Relaxed crystal structures

Y2BO3N (P3m1), relaxed in r2SCAN:
{"group": "P3m1", "cell": {"a": 3.704, "c": 8.248}, "sites": [["Y", "1b", "1/3", "2/3", 0.178], ["Y", "1c", "2/3", "1/3", 0.8245], ["O", "1b", "1/3", "2/3", 0.8836], ["O", "1c", "2/3", "1/3", 0.0911], ["N", "1a", 0, 0, 0.3353], ["B", "1a", 0, 0, 0.4927], ["O", "1a", 0, 0, 0.6506]]}

Y2ScO3N (R3m), relaxed in r2SCAN:
{"group": "R3m", "cell": {"a": 3.699, "c": 26.139}, "sites": [["Y", "3a", 0, 0, 0], ["Y", "3a", 0, 0, 0.2066], ["Sc", "3a", 0, 0, 0.7739], ["N", "3a", 0, 0, 0.1155], ["O", "3a", 0, 0, 0.2905], ["O", "3a", 0, 0, 0.6969], ["O", "3a", 0, 0, 0.8643]]}

Y3BO3N2 (P-6m2), relaxed in r2SCAN:
{"group": "P-6m2", "cell": {"a": 3.672, "c": 11.411}, "sites": [["Y", "1a", 0, 0, 0], ["Y", "2h", "1/3", "2/3", 0.283], ["B", "1f", "2/3", "1/3", 0.5], ["O", "1c", "1/3", "2/3", 0], ["O", "2g", 0, 0, 0.1963], ["N", "2i", "2/3", "1/3", 0.383]]}

Y3BO3N2 (R3m), relaxed in r2SCAN:
{"group": "R3m", "cell": {"a": 3.647, "c": 32.745}, "sites": [["B", "3a", 0, 0, 0], ["N", "3a", 0, 0, 0.0401], ["N", "3a", 0, 0, 0.9585], ["Y", "3a", 0, 0, 0.4115], ["Y", "3a", 0, 0, 0.8371], ["Y", "3a", 0, 0, 0.5933], ["O", "3a", 0, 0, 0.7701], ["O", "3a", 0, 0, 0.4922], ["O", "3a", 0, 0, 0.2234]]}

Y2ScO3N (R3m), relaxed in r2SCAN:
{"group": "R3m", "cell": {"a": 3.518, "c": 27.19}, "sites": [["Sc", "3a", 0, 0, 0], ["Y", "3a", 0, 0, 0.2158], ["Y", "3a", 0, 0, 0.7784], ["N", "3a", 0, 0, 0.4992], ["O", "3a", 0, 0, 0.0769], ["O", "3a", 0, 0, 0.9238], ["O", "3a", 0, 0, 0.6711]]}

Y2TiO2N2 (R3m), relaxed in r2SCAN:
{"group": "R3m", "cell": {"a": 3.469, "c": 26.579}, "sites": [["Ti", "3a", 0, 0, 0], ["Y", "3a", 0, 0, 0.2166], ["Y", "3a", 0, 0, 0.7762], ["N", "3a", 0, 0, 0.4993], ["O", "3a", 0, 0, 0.0752], ["O", "3a", 0, 0, 0.926], ["N", "3a", 0, 0, 0.6703]]}

Y2O2(CN2) (Fmmm), relaxed in r2SCAN:
{"group": "Fmmm", "cell": {"a": 5.502, "b": 5.879, "c": 11.644}, "sites": [["Y", "8i", 0, 0, 0.339], ["O", "8f", 0.25, 0.25, 0.25], ["C", "4a", 0, 0, 0], ["N", "8g", 0.2227, 0, 0]]}

Y2O2(CN2) (Immm), relaxed in r2SCAN:
{"group": "Immm", "cell": {"a": 3.615, "b": 4.215, "c": 15.48}, "sites": [["Y", "4j", 0.5, 0, 0.181], ["O", "4i", 0, 0, 0.2711], ["C", "2a", 0, 0, 0], ["N", "4i", 0, 0, 0.0791]]}
